Relaxed structures from a DFT study of the aqueous equilibrium [Au(H2O)2]⁺ + C2H3N3 ⇌ [Au(C2H3N3)(H2O)]⁺ + H2O; ligand, in any protonation state: 1,2,4-triazole

They can include metastable forms and fragments. Learned potentials proposed many of the starting structures.

A dissolved species (1 Au, 2 C, 5 H, 3 N and 1 O atoms, charge +1, singlet), relaxed in B3LYP-D4 in a continuum of water:
12
pbc="F F F"
Au -0.918 -0.596 1.131
C 1.692 0.542 0.041
N 0.39 0.174 -0.189
C 0.177 0.438 -1.483
N 1.305 0.936 -1.981
N 2.271 1.011 -1.041
H 2.182 0.454 1.008
H -0.742 0.281 -2.044
O -2.236 -1.388 2.536
H -2.578 -2.265 2.287
H -3.02 -0.826 2.678
H 1.477 1.241 -2.941

A dissolved species (1 Au, 2 C, 5 H, 3 N and 1 O atoms, charge +1, singlet), relaxed in B3LYP-D4 in a continuum of water:
12
pbc="F F F"
Au 0.097 1.492 -0.488
C 1.078 -1.383 -0.255
N 0.137 -0.44 0.071
C -0.75 -1.084 0.838
N -0.341 -2.344 0.951
N 0.807 -2.555 0.272
H 1.947 -1.179 -0.878
H -1.647 -0.671 1.295
O 0.11 3.489 -1.085
H -0.14 4.103 -0.371
H -0.793 -3.098 1.471
H -0.504 3.67 -1.82

A dissolved species (1 Au, 2 C, 5 H, 3 N and 1 O atoms, charge +1, singlet), relaxed in B3LYP-D4 in a continuum of water:
12
pbc="F F F"
Au -1.576 -0.702 -0.311
C 1.553 1.891 -0.076
N 2.181 0.809 0.463
C 1.281 -0.192 0.474
N 0.155 0.274 -0.041
N 0.318 1.589 -0.391
H 2.027 2.861 -0.217
H 1.458 -1.201 0.84
O -3.397 -1.669 -0.614
H -3.831 -1.935 0.217
H 3.145 0.759 0.797
H -3.312 -2.483 -1.143

A dissolved species with 12 outer waters (1 Au, 2 C, 29 H, 3 N and 13 O atoms, charge +1, singlet), relaxed in B3LYP-D4 in a continuum of water:
48
pbc="F F F"
Au -0.844 3.602 -1.171
C -1.065 0.569 -0.943
N -0.637 1.75 -0.405
C -0.038 1.408 0.747
N -0.11 0.09 0.88
N -0.755 -0.454 -0.176
H -1.597 0.487 -1.888
H 0.43 2.083 1.459
O -1.056 5.481 -1.977
H -0.166 5.955 -1.978
H 0.257 -0.524 1.674
H -1.693 6.032 -1.421
O 3.279 -2.551 2.412
H 3.743 -2.198 1.637
H 2.952 -3.44 2.132
O -0.457 -3.943 2.45
H -0.774 -3.762 1.535
H 0.39 -4.417 2.311
O -0.337 -6.149 -2.541
H 0.318 -5.634 -2.013
H 0 -6.133 -3.449
O 1.231 -4.558 -0.873
H 0.447 -3.992 -0.633
H 1.827 -3.978 -1.371
O 2.094 -4.935 1.694
H 1.871 -4.889 0.73
H 2.5 -5.804 1.836
O 1.338 6.57 -1.972
H 1.378 7.406 -1.483
H 1.858 5.924 -1.433
O -2.78 6.78 -0.478
H -2.455 7.634 -0.156
H -2.84 6.203 0.324
O 2.664 4.609 -0.572
H 2.946 4.872 0.318
H 2 3.916 -0.422
O 0.757 -1.488 2.862
H 0.253 -2.337 2.786
H 1.692 -1.764 2.706
O -2.924 4.986 1.602
H -2.516 5.285 2.43
H -2.369 4.243 1.313
O -2.549 -4.571 -2.05
H -1.8 -5.156 -2.329
H -2.779 -4.061 -2.841
O -1.024 -3.259 -0.169
H -1.66 -3.611 -0.837
H -1.001 -2.276 -0.259

A dissolved species with 12 outer waters (1 Au, 2 C, 29 H, 3 N and 13 O atoms, charge +1, singlet), relaxed in B3LYP-D4 in a continuum of water:
48
pbc="F F F"
Au -0.472 -1.227 -0.198
C 3.085 0.443 0.862
N 3.603 -0.504 0.038
C 2.555 -1.193 -0.448
N 1.446 -0.681 0.062
N 1.776 0.355 0.893
H 3.682 1.168 1.412
H 2.613 -2.029 -1.141
O -2.46 -1.705 -0.375
H -2.799 -2.085 0.507
H 4.625 -0.675 -0.181
H -2.689 -2.299 -1.158
O -0.406 4.183 2.745
H -0.761 4.596 1.918
H 0.493 4.532 2.838
O -3.1 -2.412 2.021
H -2.929 -1.514 2.399
H -2.309 -2.944 2.271
O -2.623 0.147 2.898
H -2.546 0.253 3.858
H -1.851 0.637 2.521
O -3.108 -2.95 -2.576
H -2.38 -3.445 -2.983
H -3.194 -2.117 -3.11
O -3.423 -0.504 -3.756
H -3.447 0.037 -2.925
H -2.637 -0.198 -4.234
O -0.58 1.609 1.793
H -0.428 2.491 2.212
H 0.309 1.228 1.594
O 6.482 -1.082 -3.265
H 5.673 -0.805 -3.723
H 7.169 -0.484 -3.602
O -1.541 5.049 0.387
H -0.994 5.636 -0.157
H -1.533 4.181 -0.082
O 6.22 -0.909 -0.537
H 6.561 -1.743 -0.178
H 6.341 -0.98 -1.517
O -3.572 0.722 -1.304
H -3.273 -0.098 -0.858
H -2.86 1.372 -1.101
O -1.502 2.459 -0.623
H -0.785 2.335 -1.264
H -1.152 2.086 0.23
O -0.755 -3.828 2.489
H -0.405 -3.785 3.393
H -0.117 -3.324 1.957
